Relaxed point defects in In2SeTe (R3m)

Each is one defect in a periodic cell, named by the atoms that it adds and removes. Nearby atoms may have rearranged, and its site needn't be the most stable one. Unless it was free, the lattice is the bulk crystal's, which may come from another functional.

In in place of one Te atom (In25Se12Te11, charge -2, atomic moments summing to 0.6 μB), loosely relaxed in r2SCAN+rVV10:
48
Lattice="-8.3421 2.4082 -8.6495 -2.0855 -8.4286 -8.6495 -10.4276 1.2041 8.6495" pbc="T T T"
In -10.022 -5.746 -14.377
Te -12.506 -4.856 -13.075
In -8.324 -4.847 -12.119
Se -4.197 -7.202 -9.867
Se -14.565 -3.587 -9.885
Se -8.337 -0.025 -9.908
Se -10.41 -3.63 -9.792
Se -6.285 -3.645 -9.777
In -16.716 -4.795 -8.658
In -12.545 -4.83 -8.658
In -10.396 -1.161 -8.672
In -4.15 -4.84 -8.616
In -6.274 -1.185 -8.649
In -8.338 2.398 -8.555
In -8.348 -4.811 -8.505
In -12.515 -4.833 -5.876
In -17.059 -4.431 -5.881
In -18.64 -1.73 -5.854
In -14.594 -1.214 -5.879
In -10.381 -1.169 -5.888
In -6.268 -1.144 -5.86
In -4.111 -4.857 -5.828
In -8.308 -4.799 -5.735
Te -1.958 -3.704 -4.476
Te -14.625 -3.645 -4.504
Te -8.351 0.071 -4.45
Te -4.21 0.168 -4.505
Te -8.357 -7.271 -4.426
Te -10.449 -3.583 -4.414
Te -6.18 -3.563 -4.405
Te -16.705 -0.067 -4.444
Te -12.504 -0.012 -4.45
Se -10.47 -6.018 -1.29
Se -8.317 -2.415 -1.257
Se -12.554 -2.403 -1.205
Se -4.152 -2.388 -1.217
Se -14.62 1.177 -1.224
Se -10.471 1.171 -1.171
Se -6.298 1.219 -1.091
In -10.43 -3.641 0.013
In -6.249 -3.605 -0.021
In -8.396 -0.07 0.018
In -12.576 -0.028 0.026
In -4.134 0.003 0
In -8.384 -0.07 2.8
In -12.563 -0.021 2.816
In -4.137 0 2.776
Te -10.45 1.189 4.228

In in place of one Se atom (In25Se11Te12, charge +3), relaxed in r2SCAN+rVV10:
48
Lattice="-8.3421 2.4082 -8.6495 -2.0855 -8.4286 -8.6495 -10.4276 1.2041 8.6495" pbc="T T T"
In -10.379 -5.966 -14.329
Te -12.531 -4.785 -12.998
Te -8.324 -4.8 -12.878
Se -14.633 -3.631 -9.86
Se -10.429 -3.608 -9.88
Se -6.24 -3.575 -9.857
Se -4.186 -7.216 -9.806
Se -8.347 0.059 -9.772
In -12.493 -4.83 -8.705
In -8.325 -4.796 -8.69
In -10.458 -1.24 -8.663
In -4.205 -4.804 -8.606
In -6.254 -1.2 -8.612
In -8.515 2.367 -8.475
In -16.429 -4.956 -8.434
In -12.547 -4.801 -5.926
In -8.278 -4.773 -5.911
In -14.59 -1.199 -5.869
In -10.439 -1.11 -5.858
In -4.21 -4.795 -5.822
In -6.247 -1.223 -5.826
In -12.449 2.385 -5.834
In -18.75 -1.243 -5.716
In -16.69 -4.807 -5.642
Te -10.429 -3.634 -4.462
Te -8.385 -7.183 -4.432
Te -14.54 -3.585 -4.369
Te -2.091 -3.612 -4.384
Te -16.654 0.021 -4.385
Te -12.53 0.002 -4.374
Te -8.34 -0.01 -4.385
Te -6.273 -3.606 -4.339
Te -4.175 -0.035 -4.326
In -10.426 -5.921 -2.419
Se -8.403 -2.452 -1.211
Se -4.186 -2.401 -1.169
Se -14.609 1.234 -1.179
Se -10.434 1.19 -1.223
Se -6.265 1.214 -1.218
Se -12.498 -2.436 -1.127
In -6.285 -3.618 -0.012
In -12.482 0.016 0.004
In -8.344 -0.004 -0.046
In -4.226 0.006 0.01
In -10.434 -3.551 0.12
In -8.33 -0.038 2.736
In -12.588 -0.031 2.809
Te -10.391 1.222 4.204

In in place of one Se atom (In25Se11Te12, charge -1), relaxed in r2SCAN+rVV10:
48
Lattice="-8.3421 2.4082 -8.6495 -2.0855 -8.4286 -8.6495 -10.4276 1.2041 8.6495" pbc="T T T"
In -10.47 -6.058 -14.764
Te -8.35 -4.831 -13.323
Te -12.442 -4.851 -13.079
Se -4.355 -7.212 -9.836
Se -10.413 -3.667 -9.77
Se -14.412 -3.576 -9.828
Se -6.27 -3.631 -9.786
Se -8.421 -0.207 -9.831
In -16.626 -4.833 -8.853
In -8.324 -4.796 -8.561
In -4.164 -4.83 -8.626
In -10.458 -1.29 -8.551
In -14.597 -1.198 -8.603
In -6.238 -1.213 -8.628
In -12.478 -4.83 -8.545
In -16.608 -4.863 -6.031
In -12.52 -4.799 -5.766
In -8.319 -4.803 -5.776
In -4.153 -4.83 -5.839
In -14.614 -1.209 -5.813
In -10.424 -1.212 -5.774
In -6.231 -1.193 -5.839
Te -2.046 -3.667 -4.397
Te -14.647 -3.623 -4.373
Te -6.219 -3.596 -4.359
Te -16.734 -0.03 -4.398
Te -12.526 0 -4.358
Te -4.193 0.043 -4.36
Te -8.328 0.054 -4.438
Te -8.353 -7.199 -4.282
Te -10.413 -3.632 -4.289
In -10.412 -6.001 -1.428
Se -12.616 -2.295 -1.189
Se -8.219 -2.223 -1.166
Se -14.551 1.081 -1.195
Se -4.148 -2.4 -1.092
Se -10.451 1.202 -1.079
Se -6.299 1.268 -1.127
In -10.405 -3.535 -0.243
In -12.536 0 0.125
In -4.249 0.023 0.08
In -8.332 0.078 0.115
In -10.422 -3.562 2.588
In -12.543 -0.015 2.901
In -8.337 0.008 2.891
In -4.174 0.011 2.866
Te -10.433 1.216 4.339
In -10.473 1.138 8.359

In in place of one Se atom (In25Se11Te12, charge -3), relaxed in r2SCAN+rVV10:
48
Lattice="-8.3421 2.4082 -8.6495 -2.0855 -8.4286 -8.6495 -10.4276 1.2041 8.6495" pbc="T T T"
In -10.461 -6.107 -14.707
Te -8.357 -4.807 -13.236
Te -12.474 -4.857 -13.068
Se -8.33 -0.134 -9.881
Se -4.215 -7.225 -9.811
Se -14.501 -3.578 -9.758
Se -6.284 -3.653 -9.736
Se -10.444 -3.626 -9.709
In -16.922 -4.694 -8.832
In -4.145 -4.849 -8.62
In -14.593 -1.207 -8.556
In -6.26 -1.216 -8.602
In -10.408 -1.137 -8.636
In -12.536 -4.81 -8.514
In -8.359 -4.815 -8.547
In -16.607 -4.818 -6.007
In -10.384 -1.125 -5.871
In -8.338 -4.828 -5.766
In -4.121 -4.834 -5.827
In -14.587 -1.211 -5.772
In -6.266 -1.185 -5.808
In -12.534 -4.784 -5.731
Te -6.227 -3.619 -4.372
Te -10.4 -3.535 -4.351
Te -16.705 -0.035 -4.353
Te -12.477 0.03 -4.382
Te -4.199 0.037 -4.361
Te -8.287 -7.248 -4.316
Te -14.637 -3.604 -4.298
Te -2.09 -3.621 -4.326
Te -8.333 0.018 -4.331
In -10.394 -5.982 -2.101
Se -12.613 -2.38 -1.224
Se -4.202 -2.424 -1.173
Se -8.278 -2.314 -1.051
Se -14.586 1.117 -1.118
Se -6.314 1.245 -1.109
Se -10.457 1.199 -1.029
In -12.213 -7.14 -0.238
In -10.454 -3.877 -0.194
In -4.163 0.002 -0.013
In -12.571 -0.091 0.086
In -8.339 0.025 0.148
In -10.463 -3.524 2.632
In -4.148 0 2.76
In -12.547 -0.008 2.856
In -8.343 -0.001 2.928
Te -10.471 1.213 4.346

In in place of one Se atom (In25Se11Te12, charge -2, atomic moments summing to 0.5 μB), loosely relaxed in r2SCAN+rVV10:
48
Lattice="-8.3421 2.4082 -8.6495 -2.0855 -8.4286 -8.6495 -10.4276 1.2041 8.6495" pbc="T T T"
In -10.473 -6.086 -14.743
Te -8.357 -4.825 -13.287
Te -12.458 -4.857 -13.075
Se -8.376 -0.181 -9.857
Se -4.294 -7.218 -9.826
Se -6.286 -3.652 -9.761
Se -14.446 -3.574 -9.784
Se -10.424 -3.651 -9.734
In -16.777 -4.763 -8.853
In -4.159 -4.841 -8.626
In -14.586 -1.195 -8.582
In -10.435 -1.214 -8.592
In -6.247 -1.223 -8.62
In -12.499 -4.818 -8.517
In -8.343 -4.807 -8.534
In -16.608 -4.847 -6.025
In -4.141 -4.835 -5.836
In -14.597 -1.208 -5.794
In -10.407 -1.174 -5.819
In -6.245 -1.191 -5.829
In -12.522 -4.789 -5.734
In -8.331 -4.817 -5.748
Te -6.217 -3.603 -4.359
Te -2.06 -3.646 -4.381
Te -16.727 -0.038 -4.386
Te -12.503 0.02 -4.369
Te -8.326 0.039 -4.391
Te -4.194 0.036 -4.361
Te -8.333 -7.218 -4.26
Te -14.65 -3.613 -4.337
Te -10.407 -3.58 -4.298
In -10.405 -6 -1.833
Se -12.618 -2.337 -1.203
Se -14.569 1.091 -1.163
Se -4.169 -2.405 -1.141
Se -8.239 -2.255 -1.104
Se -6.309 1.263 -1.113
Se -10.449 1.206 -1.049
In -12.391 -7.221 -0.276
In -10.422 -3.709 -0.243
In -4.211 0.013 0.038
In -12.552 -0.042 0.103
In -8.334 0.061 0.143
In -10.441 -3.56 2.595
In -4.179 0.016 2.822
In -12.534 0 2.878
In -8.339 0.012 2.924
Te -10.446 1.22 4.364

Te in place of one In atom (In23Se12Te13, charge +1), loosely relaxed in r2SCAN+rVV10:
48
Lattice="-8.3421 2.4082 -8.6495 -2.0855 -8.4286 -8.6495 -10.4276 1.2041 8.6495" pbc="T T T"
Te -10.445 -5.1 -15.511
Te -12.37 -4.879 -13.464
Te -8.549 -4.95 -13.438
Se -8.354 -0.265 -9.895
Se -4.302 -7.138 -9.76
Se -14.536 -3.645 -9.81
Se -6.312 -3.575 -9.782
Se -10.446 -3.638 -9.73
In -16.569 -4.911 -8.627
In -14.618 -1.242 -8.589
In -12.5 -4.821 -8.513
In -8.34 -4.812 -8.538
In -10.475 -1.237 -8.489
In -6.237 -1.218 -8.47
In -16.603 -4.909 -5.867
In -8.347 -4.78 -5.756
In -4.275 -4.642 -5.8
In -14.579 -1.213 -5.8
In -12.535 -4.653 -5.727
In -10.3 -1.088 -5.705
In -6.388 -1.076 -5.675
Te -8.234 -7.196 -4.301
Te -2.104 -3.664 -4.295
Te -14.703 -3.586 -4.283
Te -10.416 -3.559 -4.292
Te -6.315 -3.539 -4.266
Te -16.605 0.02 -4.275
Te -12.516 0.006 -4.344
Te -4.161 0 -4.291
Te -8.359 0.2 -4.279
Se -4.183 -2.483 -1.16
Se -12.501 -2.371 -1.159
Se -6.283 1.259 -1.189
Se -8.309 -2.385 -1.142
Se -14.601 1.135 -1.132
Se -10.432 1.22 -1.072
Se -10.308 -5.948 -1.039
In -4.284 -0.08 -0.022
In -8.31 0.016 0.043
In -14.598 -3.471 0.079
In -10.422 -3.463 0.12
In -12.499 0 0.095
In -4.255 -0.09 2.741
In -10.358 -3.487 2.895
In -12.586 -0.074 2.891
In -8.181 -0.026 2.856
Te -10.395 1.216 4.213
In -10.432 1.104 7.206

Te in place of one In atom (In23Se12Te13, charge -1), relaxed in r2SCAN+rVV10:
48
Lattice="-8.3421 2.4082 -8.6495 -2.0855 -8.4286 -8.6495 -10.4276 1.2041 8.6495" pbc="T T T"
In -10.434 -5.873 -14.796
Te -8.373 -4.851 -13.159
Te -12.502 -4.832 -13.178
Se -8.387 -0.271 -9.998
Se -6.28 -3.637 -9.875
Se -4.683 -7.133 -9.814
Se -10.438 -3.754 -9.84
Se -14.436 -3.661 -9.784
In -10.381 -1.289 -8.742
In -6.354 -1.219 -8.745
In -8.317 -4.837 -8.64
In -4.231 -4.812 -8.621
In -14.602 -1.243 -8.614
In -16.444 -4.905 -8.533
In -12.433 -4.89 -8.537
In -10.473 -1.263 -5.97
In -6.22 -1.226 -5.971
In -4.204 -4.761 -5.86
In -16.598 -4.868 -5.774
In -12.473 -4.85 -5.755
In -8.315 -4.83 -5.846
In -14.605 -1.225 -5.825
Te -8.361 0.116 -4.716
Te -10.373 -3.587 -4.37
Te -6.282 -3.565 -4.376
Te -2.111 -3.646 -4.355
Te -12.482 -0.058 -4.387
Te -8.333 -7.21 -4.325
Te -14.558 -3.611 -4.319
Te -4.229 -0.052 -4.347
Te -16.643 -0.015 -4.313
Se -4.213 -2.46 -1.167
Se -14.569 1.174 -1.153
Se -9.884 -5.869 -1.133
Se -12.507 -2.423 -1.116
Se -8.298 -2.324 -1.13
Se -10.48 1.157 -1.108
Se -6.417 1.181 -1.15
Te -12.505 -6.361 -0.24
In -10.369 -3.569 0.08
In -4.415 -0.098 0.083
In -12.549 -0.044 0.092
In -8.413 0.01 0.133
In -4.246 -0.06 2.837
In -10.399 -3.558 2.851
In -12.514 -0.003 2.887
In -8.364 0.005 2.919
Te -10.448 1.198 4.399

Te in place of one In atom (In23Se12Te13, charge -3), loosely relaxed in r2SCAN+rVV10:
48
Lattice="-8.3421 2.4082 -8.6495 -2.0855 -8.4286 -8.6495 -10.4276 1.2041 8.6495" pbc="T T T"
In -10.407 -5.802 -14.056
Te -12.675 -4.754 -12.821
Te -8.187 -4.729 -12.761
Se -4.807 -6.965 -10.422
Se -8.387 -0.258 -10.111
Se -10.435 -3.736 -9.801
Se -14.475 -3.663 -9.655
Se -6.155 -3.668 -9.688
In -10.339 -1.228 -8.771
In -6.413 -1.223 -8.769
In -16.79 -4.765 -8.708
In -4.029 -5.293 -8.608
In -12.442 -4.925 -8.551
In -8.273 -4.827 -8.639
Te -2.014 -7.717 -8.032
In -10.403 -1.173 -5.984
In -6.338 -1.161 -6.004
In -4.269 -4.878 -5.876
In -16.796 -4.753 -5.907
In -8.359 -4.788 -5.857
In -14.598 -1.122 -5.927
In -12.47 -4.879 -5.791
In -18.683 -1.241 -5.814
Te -8.264 -7.248 -4.489
Te -2.124 -3.675 -4.469
Te -14.605 -3.57 -4.536
Te -12.473 0.03 -4.496
Te -4.268 0.007 -4.515
Te -10.43 -3.529 -4.411
Te -6.295 -3.527 -4.426
Te -8.368 0.01 -4.408
Te -16.616 0.016 -4.33
Se -9.7 -5.696 -1.744
Se -4.168 -2.455 -1.219
Se -8.42 -2.39 -1.064
Se -10.484 1.119 -1.119
Se -14.598 1.166 -1.098
Se -12.517 -2.522 -1.022
Se -6.381 1.15 -1.042
In -4.064 0.023 -0.142
In -6.29 -3.574 -0.038
In -10.547 -4.037 0.07
In -12.551 -0.088 0.096
In -8.42 -0.061 0.127
In -4.046 0.031 2.663
In -12.483 0.017 2.873
In -8.409 0.027 2.897
Te -10.454 1.219 4.447

Te in place of one In atom (In23Se12Te13, charge -5), loosely relaxed in r2SCAN+rVV10:
48
Lattice="-8.3421 2.4082 -8.6495 -2.0855 -8.4286 -8.6495 -10.4276 1.2041 8.6495" pbc="T T T"
Te -10.053 -5.705 -16.582
In -10.288 -5.838 -13.915
Te -12.635 -4.728 -12.853
Te -8.28 -4.583 -12.514
Se -8.369 -0.448 -10.272
Se -4.572 -7.119 -10.247
Se -14.538 -3.666 -9.719
Se -10.52 -3.735 -9.673
Se -6.246 -3.747 -9.662
In -17.112 -5.146 -8.837
In -10.34 -1.167 -8.785
In -4.141 -5.132 -8.676
In -8.369 -4.872 -8.585
In -14.647 -1.298 -8.592
In -12.6 -4.884 -8.488
In -16.812 -3.996 -6.173
In -6.252 -0.977 -6.091
In -10.367 -1.114 -5.994
In -4.15 -4.879 -5.913
In -8.332 -4.746 -5.82
In -18.753 -1.263 -5.785
In -14.541 -1.222 -5.825
In -12.571 -4.779 -5.716
Te -4.256 0.421 -4.763
Te -6.191 -3.434 -4.571
Te -2.173 -3.512 -4.458
Te -8.245 -7.206 -4.442
Te -10.412 -3.484 -4.431
Te -16.643 0.045 -4.421
Te -12.407 0.049 -4.441
Te -8.316 -0.058 -4.347
Te -14.557 -3.525 -4.231
Se -9.749 -5.661 -1.861
Se -14.532 0.665 -1.507
Se -4.222 -2.448 -1.177
Se -10.467 1.135 -1.065
Se -12.45 -2.622 -0.999
Se -6.363 1.137 -1.045
Se -8.421 -2.468 -0.918
In -16.763 0.002 -0.207
In -4.082 -0.003 -0.09
In -12.579 -0.171 0.028
In -8.4 -0.088 0.13
In -10.637 -4.325 0.157
In -4.054 0.024 2.707
In -12.572 0.159 2.794
In -8.382 0.094 2.882
Te -10.469 1.231 4.395

Te in place of one In atom (In23Se12Te13, charge -4, atomic moments summing to 0.6 μB), loosely relaxed in r2SCAN+rVV10:
48
Lattice="-8.3421 2.4082 -8.6495 -2.0855 -8.4286 -8.6495 -10.4276 1.2041 8.6495" pbc="T T T"
In -10.344 -5.905 -13.997
Te -12.624 -4.76 -12.856
Te -8.197 -4.726 -12.672
Se -4.618 -7.033 -10.308
Se -8.397 -0.359 -10.233
Se -10.49 -3.722 -9.763
Se -14.533 -3.669 -9.662
Se -6.243 -3.602 -9.686
In -10.387 -1.174 -8.82
In -4.215 -5.078 -8.698
In -16.981 -4.745 -8.695
In -6.458 -1.116 -8.726
In -8.349 -4.827 -8.633
In -12.519 -4.904 -8.534
Te -20.495 -4.472 -7.996
In -10.358 -1.131 -6.011
In -6.343 -1.124 -5.961
In -4.173 -4.916 -5.927
In -8.333 -4.791 -5.856
In -16.768 -4.637 -5.892
In -14.548 -1.152 -5.927
In -12.491 -4.861 -5.769
In -18.656 -1.289 -5.813
Te -8.234 -7.24 -4.469
Te -2.103 -3.653 -4.495
Te -6.218 -3.551 -4.489
Te -12.443 0.029 -4.475
Te -4.229 0.06 -4.547
Te -14.574 -3.541 -4.43
Te -10.406 -3.509 -4.448
Te -16.588 0.025 -4.375
Te -8.363 -0.062 -4.279
Se -9.71 -5.614 -1.815
Se -4.224 -2.441 -1.276
Se -12.542 -2.551 -1.061
Se -14.648 1.19 -1.079
Se -10.466 1.15 -1.117
Se -6.371 1.176 -1.075
Se -8.454 -2.408 -0.971
In -4.097 0.013 -0.158
In -6.298 -3.598 -0.041
In -12.573 -0.093 0.038
In -10.734 -4.196 0.102
In -8.399 -0.047 0.117
In -4.038 0.015 2.658
In -12.443 0.047 2.827
In -8.385 0.065 2.889
Te -10.428 1.232 4.461

Se in place of one In atom (In23Se13Te12, charge +1), loosely relaxed in r2SCAN+rVV10:
48
Lattice="-8.3421 2.4082 -8.6495 -2.0855 -8.4286 -8.6495 -10.4276 1.2041 8.6495" pbc="T T T"
In -10.413 -5.978 -17.179
Se -10.486 -6.03 -14.323
Te -8.388 -4.8 -13.189
Te -12.599 -4.648 -13.054
Se -6.308 -3.615 -9.897
Se -14.579 -3.598 -9.844
Se -10.429 -3.601 -9.815
Se -4.158 -7.233 -9.746
Se -8.354 0.048 -9.707
In -16.653 -4.825 -8.685
In -12.507 -4.81 -8.614
In -8.351 -4.809 -8.611
In -14.594 -1.194 -8.627
In -10.451 -1.22 -8.586
In -16.649 -4.873 -5.914
In -4.179 -4.706 -5.94
In -6.174 -1.257 -5.9
In -12.528 -4.824 -5.826
In -8.339 -4.811 -5.826
In -14.596 -1.191 -5.833
In -10.446 -1.23 -5.81
Te -8.369 -7.222 -4.374
Te -14.647 -3.609 -4.391
Te -10.439 -3.64 -4.358
Te -6.249 -3.614 -4.363
Te -2.096 -3.588 -4.42
Te -8.259 -0.155 -4.392
Te -16.718 -0.023 -4.393
Te -12.507 0.017 -4.365
Te -4.164 0.004 -4.39
Se -12.526 -2.364 -1.245
Se -8.312 -2.378 -1.217
Se -4.164 -2.396 -1.154
Se -14.605 1.205 -1.231
Se -10.416 1.23 -1.197
Se -6.259 1.226 -1.181
Se -10.45 -6.008 -1.118
In -14.615 -3.553 -0.066
In -10.423 -3.543 -0.067
In -16.657 -0.02 -0.024
In -12.507 0.03 -0.013
In -8.34 0.019 0.015
In -4.205 0.006 0.044
In -10.459 -3.507 2.703
In -12.5 0.03 2.78
In -8.356 -0.002 2.804
In -4.201 0.001 2.82
Te -10.433 1.2 4.272

Se in place of one In atom (In23Se13Te12, charge -1), relaxed in r2SCAN+rVV10:
48
Lattice="-8.3421 2.4082 -8.6495 -2.0855 -8.4286 -8.6495 -10.4276 1.2041 8.6495" pbc="T T T"
Te -8.459 -4.895 -12.921
Te -12.6 -4.708 -12.646
Se -8.299 -0.27 -10.063
Se -4.202 -7.234 -9.848
Se -10.425 -3.655 -9.843
Se -6.151 -3.742 -9.795
Se -14.628 -3.591 -9.736
In -8.326 -4.849 -8.655
In -12.504 -4.825 -8.637
In -14.599 -1.18 -8.575
In -10.403 -1.238 -8.649
In -16.664 -4.839 -8.5
In -4.129 -4.922 -8.446
Se -9.122 2.169 -6.717
In -6.192 -1.076 -6.027
In -8.336 -4.801 -5.867
In -10.348 -1.154 -5.873
In -12.494 -4.752 -5.85
In -14.551 -1.17 -5.807
In -16.802 -4.734 -5.713
In -18.791 -1.357 -5.697
In -12.348 2.53 -5.688
In -4.216 -4.92 -5.642
Te -8.281 0.549 -4.908
Te -8.348 -7.167 -4.359
Te -14.578 -3.593 -4.388
Te -10.391 -3.553 -4.401
Te -2.096 -3.565 -4.396
Te -6.344 -3.41 -4.448
Te -16.652 -0.029 -4.364
Te -12.438 0.018 -4.397
Te -4.184 0.004 -4.389
Se -10.334 -6.02 -1.189
Se -14.507 1.236 -1.209
Se -12.517 -2.468 -1.051
Se -8.371 -2.415 -1.113
Se -4.162 -2.378 -1.108
Se -6.242 1.143 -1.118
Se -10.383 1.164 -1.132
In -16.58 -0.076 -0.136
In -12.482 -0.015 0.038
In -8.317 -0.027 0.109
In -10.419 -3.652 0.16
In -4.126 -0.003 0.169
In -12.515 0.033 2.812
In -8.309 -0.009 2.883
Te -10.423 1.251 4.251
In -10.355 0.991 8.151

Se in place of one In atom (In23Se13Te12, charge -3), loosely relaxed in r2SCAN+rVV10:
48
Lattice="-8.3421 2.4082 -8.6495 -2.0855 -8.4286 -8.6495 -10.4276 1.2041 8.6495" pbc="T T T"
In -10.415 -5.702 -14.233
Te -12.659 -4.77 -12.868
Te -8.21 -4.757 -12.821
Se -4.765 -7.018 -10.375
Se -8.382 -0.115 -9.951
Se -10.42 -3.75 -9.829
Se -14.463 -3.679 -9.66
Se -6.158 -3.704 -9.73
In -10.358 -1.254 -8.786
In -6.392 -1.273 -8.793
In -16.761 -4.796 -8.713
In -3.992 -5.341 -8.561
In -12.423 -4.929 -8.551
In -8.264 -4.836 -8.647
In -10.451 -1.212 -6.008
In -6.289 -1.189 -6.032
In -16.771 -4.78 -5.91
In -8.351 -4.781 -5.859
In -14.609 -1.137 -5.915
In -12.456 -4.872 -5.785
In -4.295 -4.836 -5.848
In -18.669 -1.214 -5.803
Te -8.371 0.095 -4.6
Te -8.265 -7.243 -4.487
Te -14.604 -3.583 -4.52
Te -12.48 0.013 -4.482
Te -4.269 0 -4.487
Te -2.118 -3.676 -4.44
Te -10.416 -3.534 -4.389
Te -6.318 -3.509 -4.386
Te -16.614 0.018 -4.303
Se -9.731 -5.733 -1.7
Se -4.19 -2.475 -1.225
Se -8.426 -2.403 -1.068
Se -14.579 1.144 -1.114
Se -10.484 1.108 -1.106
Se -12.521 -2.535 -1.005
Se -6.39 1.138 -1.044
In -4.094 0 -0.141
In -6.305 -3.589 -0.034
In -10.579 -4.073 0.105
In -12.551 -0.104 0.112
In -8.421 -0.083 0.13
Se -12.454 -6.197 0.658
In -4.073 0.007 2.665
In -12.486 0.014 2.893
In -8.405 0.02 2.902
Te -10.446 1.22 4.448

Se in place of one In atom (In23Se13Te12, charge -5), loosely relaxed in r2SCAN+rVV10:
48
Lattice="-8.3421 2.4082 -8.6495 -2.0855 -8.4286 -8.6495 -10.4276 1.2041 8.6495" pbc="T T T"
In -10.345 -5.664 -13.96
Te -12.67 -4.664 -12.787
Te -8.127 -4.677 -12.709
Se -4.622 -7.148 -10.343
Se -8.254 -0.245 -10.021
Se -6.162 -3.914 -9.808
Se -10.398 -3.735 -9.763
Se -14.604 -3.712 -9.496
In -10.307 -1.218 -8.783
In -3.999 -5.3 -8.619
In -8.277 -4.88 -8.592
In -14.551 -1.273 -8.606
In -12.499 -4.855 -8.533
Se -2.168 -7.416 -7.752
In -16.757 -4.337 -6.473
In -6.187 -1.033 -6.156
In -10.387 -1.166 -6.004
In -4.24 -4.788 -5.877
In -12.443 -4.806 -5.759
In -8.252 -4.713 -5.807
In -18.683 -1.251 -5.806
In -14.499 -1.137 -5.841
Te -4.165 0.294 -4.795
Te -8.288 0.067 -4.57
Te -14.563 -3.555 -4.464
Te -2.103 -3.585 -4.465
Te -8.22 -7.198 -4.444
Te -10.35 -3.489 -4.388
Te -6.213 -3.386 -4.412
Te -16.595 0.04 -4.368
Te -12.371 0.062 -4.429
Se -9.937 -5.849 -1.711
Se -14.53 0.881 -1.297
Se -4.155 -2.453 -1.204
Se -10.415 1.141 -1.091
Se -12.432 -2.607 -1.008
Se -8.336 -2.441 -1.002
Se -6.346 1.105 -1.006
In -16.647 -0.271 -0.229
In -4.03 -0.011 -0.091
In -12.549 -0.143 0.014
In -10.437 -4.094 0.078
In -16.647 3.017 0.107
In -8.404 -0.086 0.154
In -4.011 0.049 2.718
In -12.45 0.078 2.78
In -8.352 0.07 2.911
Te -10.423 1.231 4.41

Se in place of one In atom (In23Se13Te12, charge -2, atomic moments summing to 0.6 μB), loosely relaxed in r2SCAN+rVV10:
48
Lattice="-8.3421 2.4082 -8.6495 -2.0855 -8.4286 -8.6495 -10.4276 1.2041 8.6495" pbc="T T T"
Te -8.45 -4.876 -12.909
Te -12.548 -4.728 -12.622
Se -8.311 -0.206 -10.056
Se -4.268 -7.162 -10.038
Se -10.43 -3.608 -9.802
Se -14.65 -3.602 -9.744
Se -6.19 -3.649 -9.748
In -12.516 -4.807 -8.634
In -8.337 -4.822 -8.627
In -10.353 -1.179 -8.596
In -6.252 -1.209 -8.641
In -4.154 -4.941 -8.527
In -16.723 -4.818 -8.513
Se -9.103 2.199 -6.671
In -12.479 -4.756 -5.853
In -6.308 -1.096 -5.863
In -8.321 -4.818 -5.84
In -14.559 -1.159 -5.85
In -10.27 -1.102 -5.817
In -12.161 2.51 -5.802
In -4.144 -5.018 -5.725
In -16.841 -4.747 -5.726
In -18.769 -1.376 -5.735
Te -6.241 -3.539 -4.461
Te -12.451 0.036 -4.451
Te -8.261 -7.231 -4.433
Te -14.59 -3.583 -4.442
Te -10.392 -3.569 -4.404
Te -2.082 -3.596 -4.437
Te -16.659 -0.029 -4.386
Te -4.162 -0.007 -4.408
Te -8.282 0.241 -4.429
Se -10.381 -6.013 -1.222
Se -8.368 -2.416 -1.165
Se -12.522 -2.449 -1.076
Se -4.133 -2.38 -1.099
Se -14.578 1.223 -1.144
Se -10.418 1.176 -1.124
Se -6.267 1.191 -1.138
In -6.261 -3.581 0.034
In -12.517 -0.013 0.049
In -10.415 -3.66 0.116
In -8.325 -0.028 0.064
In -4.101 0.06 0.075
In -12.496 0.02 2.814
In -8.264 -0.022 2.84
Te -10.383 1.236 4.219
In -10.483 1.088 8.22

Se in place of one In atom (In23Se13Te12, charge -4, atomic moments summing to 0.6 μB), loosely relaxed in r2SCAN+rVV10:
48
Lattice="-8.3421 2.4082 -8.6495 -2.0855 -8.4286 -8.6495 -10.4276 1.2041 8.6495" pbc="T T T"
In -10.352 -5.753 -13.963
Te -8.082 -4.764 -12.798
Te -12.655 -4.726 -12.782
Se -4.591 -7.083 -10.322
Se -8.15 -0.09 -9.885
Se -6.176 -3.811 -9.786
Se -10.362 -3.647 -9.794
Se -14.631 -3.677 -9.515
In -10.272 -1.141 -8.767
In -14.543 -1.221 -8.683
In -4.054 -5.206 -8.621
In -12.488 -4.794 -8.608
In -8.287 -4.844 -8.596
Se -2.185 -7.483 -7.74
In -16.823 -4.735 -6.362
In -10.38 -1.159 -5.985
In -6.194 -1.197 -5.99
In -4.216 -4.857 -5.852
In -18.637 -1.319 -5.864
In -14.524 -1.118 -5.919
In -12.427 -4.84 -5.835
In -8.291 -4.763 -5.806
Te -14.642 -3.611 -4.65
Te -4.159 0.099 -4.608
Te -8.244 -7.24 -4.45
Te -2.031 -3.663 -4.5
Te -8.289 0.011 -4.489
Te -10.39 -3.505 -4.408
Te -16.603 0.006 -4.376
Te -12.417 0.029 -4.441
Te -6.228 -3.531 -4.347
Se -9.921 -5.781 -1.712
Se -4.112 -2.405 -1.226
Se -14.588 1.05 -1.165
Se -8.328 -2.371 -1.084
Se -10.428 1.177 -1.124
Se -12.48 -2.529 -1.024
Se -6.339 1.151 -1.029
In -16.623 -0.224 -0.097
In -4.025 0.036 -0.098
In -10.415 -3.939 -0.001
In -12.55 -0.049 0.025
In -8.408 -0.037 0.126
In -16.637 3.165 0.056
In -4.024 0.028 2.714
In -12.426 0.028 2.801
In -8.364 0.031 2.892
Te -10.414 1.237 4.394
